Relaxed structures from a DFT study of H2S adsorbed on hydroxylated monoclinic ZrO2(-111), with 2.3 terminal OH, 2.3 bridging OH and 2.3 H2O per nm²

They can include metastable forms and reference structures, such as a clean host or a free molecule. Learned potentials proposed many of the starting structures, and made any amorphous part.

A slab (H26O84SZr36), relaxed in r2SCAN+rVV10 with the first 54 atoms held:
147
Lattice="11.9703 0 0 -4.9808 11.1149 0 0 0 28" pbc="T T F"
H 5.86 0.413 5.001
H 0.212 4.119 5
H 6.529 7.819 5
H 2.756 1.686 5.136
H 9.077 5.382 5.142
H 3.428 9.094 5.138
O 3.111 2.58 5.241
H 2.304 3.185 5.204
O -2.541 6.278 5.242
H 8.622 6.88 5.203
O 3.781 9.988 5.242
H 2.974 10.592 5.203
O 6.649 0.411 5.551
O 0.999 4.117 5.552
O 7.317 7.815 5.551
H 7.423 2.475 5.791
H 1.771 6.178 5.792
H -3.879 9.885 5.791
O 7.936 3.178 6.227
O 2.284 6.881 6.227
O -3.366 10.587 6.227
O 10.723 0.509 6.805
O 5.073 4.215 6.805
O -0.578 7.92 6.805
O 4.259 0.51 6.94
O -1.391 4.214 6.941
O 4.928 7.92 6.941
Zr 3.949 6.026 7.35
Zr -1.702 9.731 7.35
Zr 9.599 2.321 7.351
Zr 3.822 2.596 7.441
Zr -1.828 6.301 7.441
Zr 4.492 10.006 7.441
O 8.315 0.715 7.514
O 2.665 4.42 7.515
O -2.986 8.125 7.513
Zr 6.312 0.16 7.612
O 1.773 2 7.566
Zr 0.662 3.865 7.612
O 8.094 5.705 7.568
Zr 6.982 7.569 7.612
O 2.442 9.41 7.565
Zr 0.514 0.441 7.912
Zr 6.833 4.146 7.912
Zr 1.183 7.851 7.912
O 5.869 2.146 8.228
O 0.219 5.851 8.228
O 6.539 9.556 8.228
O -0.573 2.288 8.497
O 5.747 5.994 8.497
O 0.096 9.698 8.497
O 8.567 3.174 8.825
O 2.917 6.88 8.825
O -2.733 10.584 8.825
O 3.77 2.894 9.492
O -1.877 6.599 9.493
O 4.441 10.299 9.492
O 6.673 0.197 9.876
O 1.024 3.903 9.88
O 7.343 7.61 9.882
O 0.222 0.333 10.047
O 6.539 4.043 10.049
O 0.891 7.743 10.048
Zr 5.516 2.044 10.398
Zr -0.133 5.748 10.4
Zr 6.188 9.451 10.397
O 4.248 0.457 10.655
Zr -0.256 2.344 10.659
O -1.399 4.162 10.66
Zr 6.061 6.054 10.682
O 4.919 7.867 10.663
Zr 0.411 9.753 10.656
O 9.736 1.735 10.832
Zr 8.588 3.558 10.842
O 4.086 5.439 10.843
Zr 2.943 7.259 10.849
O -1.566 9.146 10.837
Zr -2.712 10.966 10.845
Zr 8.469 0.154 11.069
Zr 2.82 3.852 11.076
Zr -2.83 7.559 11.076
O 1.787 1.856 11.447
O 8.112 5.566 11.442
O 2.457 9.267 11.445
O 7.308 2.002 11.601
O 1.663 5.705 11.613
O -3.993 9.408 11.618
O 4.564 2.998 11.982
O -1.08 6.71 11.983
O 5.244 10.416 11.982
O -0.254 2.684 12.691
O 6.066 6.397 12.716
O 0.412 10.106 12.686
O 8.918 3.599 12.997
O 3.274 7.318 13.025
O -2.391 11.017 13.003
O 8.113 0.059 13.213
O 2.458 3.74 13.232
O -3.179 7.453 13.236
Zr 1.502 1.75 13.591
Zr 7.823 5.448 13.578
Zr 2.162 9.165 13.577
O 0.25 0.183 13.948
Zr 7.669 2.021 13.861
O 6.568 3.88 13.925
O 0.018 5.17 13.944
Zr 2.028 5.724 13.862
O 0.919 7.595 13.938
Zr -3.628 9.429 13.864
O 5.664 1.461 13.953
Zr 4.513 3.298 14.026
Zr -1.132 7 14.028
O 6.332 8.872 13.991
Zr 5.187 10.725 14.013
Zr -1.268 3.579 14.161
Zr 5.042 7.291 14.232
Zr -0.605 10.989 14.162
O 4.072 5.353 14.537
O 9.72 1.673 14.565
O -1.587 9.086 14.558
O 3.261 1.685 14.697
O -2.378 5.387 14.686
O 3.915 9.156 14.664
O 0.407 2.735 15.272
O 6.793 6.384 15.256
O 1.07 10.139 15.272
H 0.921 3.449 15.691
H 7.295 7.085 15.703
H 1.582 10.854 15.691
O 7.321 1.736 15.924
O 1.669 5.438 15.92
O -3.969 9.194 15.946
O 5.241 3.326 16.24
O -0.426 7.003 16.242
H 6.76 10.111 16.247
H 6.031 2.701 16.275
H 5.634 4.21 16.281
H 0.375 6.391 16.274
H -0.06 7.895 16.337
O 5.897 10.66 16.26
H 11.157 0.457 16.422
H 8.117 1.742 16.463
H 2.454 5.439 16.476
H -3.171 9.227 16.481
S 4.444 7.641 17.062
H 4.946 8.892 17.105
H 5.492 7.095 17.704

A slab (H26O84SZr36), relaxed in r2SCAN+rVV10 with the first 54 atoms held:
147
Lattice="11.9703 0 0 -4.9808 11.1149 0 0 0 28" pbc="T T F"
H 5.86 0.413 5.001
H 0.212 4.119 5
H 6.529 7.819 5
H 2.756 1.686 5.136
H 9.077 5.382 5.142
H 3.428 9.094 5.138
O 3.111 2.58 5.241
H 2.304 3.185 5.204
O -2.541 6.278 5.242
H 8.622 6.88 5.203
O 3.781 9.988 5.242
H 2.974 10.592 5.203
O 6.649 0.411 5.551
O 0.999 4.117 5.552
O 7.317 7.815 5.551
H 7.423 2.475 5.791
H 1.771 6.178 5.792
H -3.879 9.885 5.791
O 7.936 3.178 6.227
O 2.284 6.881 6.227
O -3.366 10.587 6.227
O 10.723 0.509 6.805
O 5.073 4.215 6.805
O -0.578 7.92 6.805
O 4.259 0.51 6.94
O -1.391 4.214 6.941
O 4.928 7.92 6.941
Zr 3.949 6.026 7.35
Zr -1.702 9.731 7.35
Zr 9.599 2.321 7.351
Zr 3.822 2.596 7.441
Zr -1.828 6.301 7.441
Zr 4.492 10.006 7.441
O 8.315 0.715 7.514
O 2.665 4.42 7.515
O -2.986 8.125 7.513
Zr 6.312 0.16 7.612
O 1.773 2 7.566
Zr 0.662 3.865 7.612
O 8.094 5.705 7.568
Zr 6.982 7.569 7.612
O 2.442 9.41 7.565
Zr 0.514 0.441 7.912
Zr 6.833 4.146 7.912
Zr 1.183 7.851 7.912
O 5.869 2.146 8.228
O 0.219 5.851 8.228
O 6.539 9.556 8.228
O -0.573 2.288 8.497
O 5.747 5.994 8.497
O 0.096 9.698 8.497
O 8.567 3.174 8.825
O 2.917 6.88 8.825
O -2.733 10.584 8.825
O 3.769 2.893 9.493
O -1.877 6.598 9.494
O 4.44 10.297 9.492
O 6.672 0.197 9.876
O 1.025 3.902 9.88
O 7.343 7.61 9.883
O 0.222 0.332 10.047
O 6.539 4.042 10.049
O 0.89 7.742 10.048
Zr 5.515 2.044 10.398
Zr -0.132 5.747 10.4
Zr 6.188 9.45 10.398
O 4.247 0.456 10.657
Zr -0.256 2.343 10.659
O -1.399 4.161 10.659
Zr 6.06 6.053 10.682
O 4.918 7.867 10.665
Zr 0.411 9.752 10.656
O 9.736 1.734 10.831
Zr 8.588 3.557 10.841
O 4.084 5.439 10.841
Zr 2.942 7.258 10.85
O -1.567 9.143 10.836
Zr -2.712 10.963 10.845
Zr 8.469 0.153 11.067
Zr 2.819 3.852 11.078
Zr -2.83 7.557 11.076
O 1.788 1.854 11.448
O 8.111 5.565 11.439
O 2.456 9.265 11.444
O 7.308 2.002 11.602
O 1.662 5.704 11.615
O -3.994 9.405 11.621
O 4.566 3.001 11.983
O -1.08 6.703 11.986
O 5.245 10.418 11.98
O -0.251 2.687 12.691
O 6.063 6.391 12.716
O 0.408 10.1 12.687
O 8.916 3.599 12.994
O 3.273 7.315 13.026
O -2.393 11.011 13.002
O 8.111 0.055 13.211
O 2.457 3.738 13.237
O -3.178 7.452 13.235
Zr 1.502 1.745 13.588
Zr 7.822 5.445 13.575
Zr 2.162 9.165 13.577
O 0.251 0.178 13.949
O 5.66 1.456 13.945
Zr 7.667 2.019 13.857
O 6.571 3.875 13.938
Zr 2.031 5.724 13.867
O 0.916 7.596 13.933
Zr -3.635 9.424 13.867
Zr 4.514 3.294 14.027
O 0.024 5.169 13.965
Zr -1.132 6.999 14.03
O 6.325 8.871 13.984
Zr 5.18 10.721 14.012
Zr -1.271 3.578 14.159
Zr 5.041 7.288 14.236
Zr -0.608 10.985 14.162
O 4.078 5.348 14.534
O 9.715 1.676 14.557
O -1.595 9.087 14.568
O 3.259 1.68 14.695
O -2.377 5.385 14.682
O 3.915 9.152 14.663
O 6.813 6.395 15.247
O 0.397 2.717 15.277
O 1.072 10.142 15.272
H 0.915 3.418 15.711
H 7.338 7.102 15.661
H 1.581 10.873 15.674
O 7.315 1.688 15.917
O 1.703 5.502 15.935
O -3.996 9.133 15.95
O 5.223 3.27 16.244
O -0.429 7.021 16.246
H 11.195 0.521 16.341
H 6.017 2.651 16.272
H 0.384 6.428 16.284
H -0.084 7.921 16.334
H 6.72 10.154 16.256
O 5.891 10.728 16.252
H 5.597 4.155 16.352
H 8.111 1.692 16.457
H 2.5 5.468 16.473
H -3.192 9.152 16.48
S 4.761 7.501 17.144
H 5.933 8.166 17.166
H 4.057 8.646 17.174

A slab (H26O84SZr36), relaxed in r2SCAN+rVV10 with the first 54 atoms held:
147
Lattice="11.9703 0 0 -4.9808 11.1149 0 0 0 28" pbc="T T F"
H 5.86 0.413 5.001
H 0.212 4.119 5
H 6.529 7.819 5
H 2.756 1.686 5.136
H 9.077 5.382 5.142
H 3.428 9.094 5.138
O 3.111 2.58 5.241
H 2.304 3.185 5.204
O -2.541 6.278 5.242
H 8.622 6.88 5.203
O 3.781 9.988 5.242
H 2.974 10.592 5.203
O 6.649 0.411 5.551
O 0.999 4.117 5.552
O 7.317 7.815 5.551
H 7.423 2.475 5.791
H 1.771 6.178 5.792
H -3.879 9.885 5.791
O 7.936 3.178 6.227
O 2.284 6.881 6.227
O -3.366 10.587 6.227
O 10.723 0.509 6.805
O 5.073 4.215 6.805
O -0.578 7.92 6.805
O 4.259 0.51 6.94
O -1.391 4.214 6.941
O 4.928 7.92 6.941
Zr 3.949 6.026 7.35
Zr -1.702 9.731 7.35
Zr 9.599 2.321 7.351
Zr 3.822 2.596 7.441
Zr -1.828 6.301 7.441
Zr 4.492 10.006 7.441
O 8.315 0.715 7.514
O 2.665 4.42 7.515
O -2.986 8.125 7.513
Zr 6.312 0.16 7.612
O 1.773 2 7.566
Zr 0.662 3.865 7.612
O 8.094 5.705 7.568
Zr 6.982 7.569 7.612
O 2.442 9.41 7.565
Zr 0.514 0.441 7.912
Zr 6.833 4.146 7.912
Zr 1.183 7.851 7.912
O 5.869 2.146 8.228
O 0.219 5.851 8.228
O 6.539 9.556 8.228
O -0.573 2.288 8.497
O 5.747 5.994 8.497
O 0.096 9.698 8.497
O 8.567 3.174 8.825
O 2.917 6.88 8.825
O -2.733 10.584 8.825
O 3.769 2.894 9.493
O -1.876 6.599 9.494
O 4.441 10.298 9.492
O 6.673 0.197 9.876
O 1.025 3.903 9.88
O 7.343 7.611 9.882
O 0.222 0.332 10.047
O 6.539 4.042 10.049
O 0.891 7.743 10.048
Zr 5.516 2.044 10.398
Zr -0.131 5.747 10.4
Zr 6.188 9.45 10.398
O 4.248 0.457 10.656
Zr -0.256 2.344 10.659
O -1.399 4.162 10.658
Zr 6.061 6.054 10.682
O 4.919 7.867 10.664
Zr 0.412 9.753 10.656
O 9.737 1.735 10.832
Zr 8.588 3.557 10.84
O 4.085 5.439 10.842
Zr 2.942 7.258 10.85
O -1.566 9.144 10.838
Zr -2.712 10.964 10.845
Zr 8.469 0.153 11.067
Zr 2.82 3.853 11.078
Zr -2.83 7.558 11.076
O 1.789 1.855 11.448
O 8.112 5.566 11.438
O 2.457 9.266 11.444
O 7.308 2.002 11.602
O 1.663 5.704 11.615
O -3.994 9.406 11.621
O 4.565 3 11.983
O -1.079 6.703 11.986
O 5.245 10.418 11.98
O -0.25 2.689 12.691
O 6.065 6.394 12.715
O 0.411 10.103 12.687
O 8.918 3.599 12.994
O 3.275 7.317 13.026
O -2.391 11.013 13.002
O 8.113 0.057 13.211
O 2.459 3.74 13.238
O -3.177 7.453 13.235
Zr 1.504 1.746 13.588
Zr 7.824 5.446 13.573
Zr 2.164 9.165 13.576
O 0.252 0.179 13.95
O 5.662 1.458 13.95
Zr 7.668 2.02 13.858
O 6.571 3.877 13.933
Zr 2.033 5.727 13.868
O 0.917 7.597 13.93
Zr -3.633 9.425 13.867
Zr 4.516 3.296 14.028
O 0.025 5.17 13.967
Zr -1.13 7 14.029
O 6.327 8.873 13.985
Zr 5.181 10.723 14.012
Zr -1.269 3.579 14.16
Zr 5.043 7.289 14.236
Zr -0.607 10.986 14.162
O 4.08 5.35 14.535
O 9.718 1.676 14.557
O -1.593 9.088 14.567
O 3.26 1.681 14.695
O -2.375 5.386 14.682
O 3.916 9.154 14.663
O 6.816 6.391 15.245
O 0.4 2.718 15.277
O 1.073 10.141 15.273
H 0.916 3.419 15.711
H 7.343 7.097 15.658
H 1.582 10.869 15.677
O 7.32 1.704 15.919
O 1.706 5.508 15.935
O -3.992 9.129 15.95
O 5.225 3.283 16.244
O -0.425 7.029 16.245
H 11.2 0.522 16.339
H 6.021 2.668 16.274
H 5.596 4.17 16.347
H 0.388 6.437 16.285
H -0.08 7.929 16.329
H 6.721 10.154 16.258
O 5.894 10.729 16.253
H 8.116 1.709 16.458
H 2.502 5.471 16.474
H -3.186 9.147 16.476
S 4.782 7.532 17.147
H 5.983 8.143 17.174
H 4.128 8.707 17.159

A slab (H26O84SZr36), relaxed in r2SCAN+rVV10 with the first 54 atoms held:
147
Lattice="11.9703 0 0 -4.9808 11.1149 0 0 0 28" pbc="T T F"
H 5.86 0.413 5.001
H 0.212 4.119 5
H 6.529 7.819 5
H 2.756 1.686 5.136
H 9.077 5.382 5.142
H 3.428 9.094 5.138
O 3.111 2.58 5.241
H 2.304 3.185 5.204
O -2.541 6.278 5.242
H 8.622 6.88 5.203
O 3.781 9.988 5.242
H 2.974 10.592 5.203
O 6.649 0.411 5.551
O 0.999 4.117 5.552
O 7.317 7.815 5.551
H 7.423 2.475 5.791
H 1.771 6.178 5.792
H -3.879 9.885 5.791
O 7.936 3.178 6.227
O 2.284 6.881 6.227
O -3.366 10.587 6.227
O 10.723 0.509 6.805
O 5.073 4.215 6.805
O -0.578 7.92 6.805
O 4.259 0.51 6.94
O -1.391 4.214 6.941
O 4.928 7.92 6.941
Zr 3.949 6.026 7.35
Zr -1.702 9.731 7.35
Zr 9.599 2.321 7.351
Zr 3.822 2.596 7.441
Zr -1.828 6.301 7.441
Zr 4.492 10.006 7.441
O 8.315 0.715 7.514
O 2.665 4.42 7.515
O -2.986 8.125 7.513
Zr 6.312 0.16 7.612
O 1.773 2 7.566
Zr 0.662 3.865 7.612
O 8.094 5.705 7.568
Zr 6.982 7.569 7.612
O 2.442 9.41 7.565
Zr 0.514 0.441 7.912
Zr 6.833 4.146 7.912
Zr 1.183 7.851 7.912
O 5.869 2.146 8.228
O 0.219 5.851 8.228
O 6.539 9.556 8.228
O -0.573 2.288 8.497
O 5.747 5.994 8.497
O 0.096 9.698 8.497
O 8.567 3.174 8.825
O 2.917 6.88 8.825
O -2.733 10.584 8.825
O 3.769 2.893 9.493
O -1.877 6.598 9.494
O 4.44 10.297 9.492
O 6.672 0.197 9.876
O 1.024 3.902 9.88
O 7.343 7.61 9.883
O 0.222 0.332 10.047
O 6.539 4.042 10.049
O 0.89 7.742 10.048
Zr 5.515 2.044 10.398
Zr -0.132 5.747 10.4
Zr 6.188 9.45 10.398
O 4.247 0.456 10.657
Zr -0.256 2.343 10.659
O -1.399 4.161 10.659
Zr 6.06 6.053 10.682
O 4.919 7.867 10.665
Zr 0.411 9.752 10.656
O 9.736 1.734 10.831
Zr 8.588 3.557 10.841
O 4.084 5.439 10.841
Zr 2.942 7.258 10.85
O -1.567 9.143 10.836
Zr -2.712 10.963 10.845
Zr 8.469 0.153 11.067
Zr 2.819 3.852 11.078
Zr -2.83 7.557 11.076
O 1.788 1.854 11.448
O 8.111 5.565 11.439
O 2.456 9.265 11.444
O 7.308 2.001 11.602
O 1.663 5.704 11.615
O -3.994 9.405 11.621
O 4.565 3 11.983
O -1.079 6.704 11.986
O 5.245 10.418 11.98
O -0.252 2.686 12.691
O 6.064 6.392 12.715
O 0.409 10.099 12.687
O 8.917 3.598 12.994
O 3.273 7.316 13.026
O -2.393 11.011 13.002
O 8.111 0.055 13.211
O 2.457 3.738 13.236
O -3.178 7.452 13.235
Zr 1.503 1.745 13.588
Zr 7.822 5.445 13.575
Zr 2.162 9.164 13.577
O 5.661 1.456 13.946
Zr 7.667 2.019 13.858
O 6.571 3.875 13.937
Zr 2.031 5.724 13.866
O 0.917 7.595 13.935
Zr -3.635 9.424 13.867
O 0.251 0.178 13.95
Zr 4.514 3.295 14.027
O 0.023 5.169 13.963
Zr -1.131 6.999 14.03
O 6.326 8.871 13.984
Zr 5.18 10.722 14.013
Zr -1.271 3.578 14.16
Zr 5.041 7.288 14.236
Zr -0.608 10.985 14.163
O 4.077 5.348 14.534
O 9.716 1.675 14.557
O -1.595 9.086 14.569
O 3.259 1.68 14.695
O -2.377 5.385 14.682
O 3.915 9.152 14.663
O 6.812 6.393 15.247
O 0.398 2.719 15.276
O 1.073 10.142 15.272
H 0.915 3.422 15.707
H 7.338 7.1 15.661
H 1.582 10.872 15.674
O 7.316 1.693 15.917
O 1.701 5.49 15.933
O -3.996 9.13 15.95
O 5.222 3.275 16.244
O -0.428 7.017 16.246
H 11.199 0.519 16.34
H 6.017 2.658 16.273
H 0.384 6.422 16.285
H -0.081 7.916 16.336
H 6.719 10.151 16.257
O 5.892 10.727 16.252
H 5.595 4.161 16.35
H 8.111 1.697 16.457
H 2.498 5.449 16.471
H -3.191 9.149 16.479
S 4.755 7.509 17.145
H 5.937 8.156 17.179
H 4.067 8.664 17.16

A slab (H26O84SZr36), relaxed in r2SCAN+rVV10 with the first 54 atoms held:
147
Lattice="11.9703 0 0 -4.9808 11.1149 0 0 0 28" pbc="T T F"
H 5.86 0.413 5.001
H 0.212 4.119 5
H 6.529 7.819 5
H 2.756 1.686 5.136
H 9.077 5.382 5.142
H 3.428 9.094 5.138
O 3.111 2.58 5.241
H 2.304 3.185 5.204
O -2.541 6.278 5.242
H 8.622 6.88 5.203
O 3.781 9.988 5.242
H 2.974 10.592 5.203
O 6.649 0.411 5.551
O 0.999 4.117 5.552
O 7.317 7.815 5.551
H 7.423 2.475 5.791
H 1.771 6.178 5.792
H -3.879 9.885 5.791
O 7.936 3.178 6.227
O 2.284 6.881 6.227
O -3.366 10.587 6.227
O 10.723 0.509 6.805
O 5.073 4.215 6.805
O -0.578 7.92 6.805
O 4.259 0.51 6.94
O -1.391 4.214 6.941
O 4.928 7.92 6.941
Zr 3.949 6.026 7.35
Zr -1.702 9.731 7.35
Zr 9.599 2.321 7.351
Zr 3.822 2.596 7.441
Zr -1.828 6.301 7.441
Zr 4.492 10.006 7.441
O 8.315 0.715 7.514
O 2.665 4.42 7.515
O -2.986 8.125 7.513
Zr 6.312 0.16 7.612
O 1.773 2 7.566
Zr 0.662 3.865 7.612
O 8.094 5.705 7.568
Zr 6.982 7.569 7.612
O 2.442 9.41 7.565
Zr 0.514 0.441 7.912
Zr 6.833 4.146 7.912
Zr 1.183 7.851 7.912
O 5.869 2.146 8.228
O 0.219 5.851 8.228
O 6.539 9.556 8.228
O -0.573 2.288 8.497
O 5.747 5.994 8.497
O 0.096 9.698 8.497
O 8.567 3.174 8.825
O 2.917 6.88 8.825
O -2.733 10.584 8.825
O 3.78 2.91 9.493
O -1.874 6.613 9.489
O 4.444 10.318 9.494
O 6.679 0.205 9.877
O 1.028 3.902 9.878
O 7.346 7.614 9.876
O 0.221 0.337 10.048
O 0.89 7.749 10.049
O 6.539 4.038 10.051
Zr 5.52 2.042 10.401
Zr -0.133 5.748 10.398
Zr 6.186 9.455 10.397
O 4.245 0.454 10.614
O -1.404 4.162 10.638
O 4.912 7.87 10.629
Zr -0.256 2.348 10.659
Zr 6.065 6.054 10.659
Zr 0.414 9.763 10.66
Zr 8.587 3.559 10.846
Zr 2.938 7.267 10.843
Zr -2.708 10.972 10.846
O 9.739 1.739 10.854
O 4.097 5.436 10.871
O -1.553 9.149 10.871
Zr 8.468 0.155 11.084
Zr 2.823 3.848 11.078
Zr -2.831 7.562 11.074
O 1.79 1.862 11.444
O 8.113 5.57 11.436
O 2.452 9.28 11.442
O 7.31 1.999 11.622
O 1.664 5.702 11.601
O -3.989 9.416 11.611
O 4.544 2.929 12.003
O -1.1 6.681 11.98
O 5.229 10.4 11.988
O -0.229 2.731 12.686
O 6.1 6.477 12.672
O 0.455 10.215 12.691
O 8.933 3.626 13.002
O 3.277 7.339 12.991
O -2.365 11.041 13.003
O 2.473 3.761 13.244
O -3.182 7.465 13.236
O 8.121 0.065 13.257
Zr 1.521 1.763 13.586
Zr 7.828 5.472 13.574
Zr 2.179 9.174 13.584
O 6.532 3.928 13.757
Zr 2.027 5.748 13.849
O 0.904 7.6 13.811
O 0.255 0.205 13.913
Zr 7.694 2.062 13.877
Zr -3.617 9.453 13.86
Zr 4.531 3.328 14.042
O 0.026 5.186 13.988
Zr -1.134 7.019 14.021
O 6.345 8.898 13.986
Zr 5.195 10.727 14.027
Zr 5.055 7.309 14.149
O 5.733 1.496 14.169
Zr -1.255 3.595 14.161
Zr -0.582 11.004 14.188
O 9.749 1.673 14.534
O 4.079 5.409 14.519
O -1.584 9.106 14.525
O 3.278 1.698 14.694
O -2.385 5.406 14.693
O 3.927 9.111 14.702
O 0.411 2.725 15.277
O 6.705 6.406 15.271
O 1.009 9.981 15.263
H 0.929 3.416 15.723
H 7.228 7.086 15.728
O 1.716 5.592 15.92
O -3.957 9.222 15.93
O 7.562 2.461 15.951
H 1.507 10.292 16.046
O 5.256 3.572 16.208
H 5.439 4.523 16.24
O -0.381 7.137 16.195
H -0.023 8.038 16.22
O 5.9 10.708 16.244
H 6.171 3.14 16.256
H 0.424 6.533 16.256
H 6.726 10.116 16.267
H 11.21 0.494 16.379
H 8.368 2.668 16.43
H 2.505 5.589 16.47
H -3.174 9.221 16.488
H 7.535 0.911 17.142
H 3.821 10.548 17.267
S 2.664 10.883 17.872
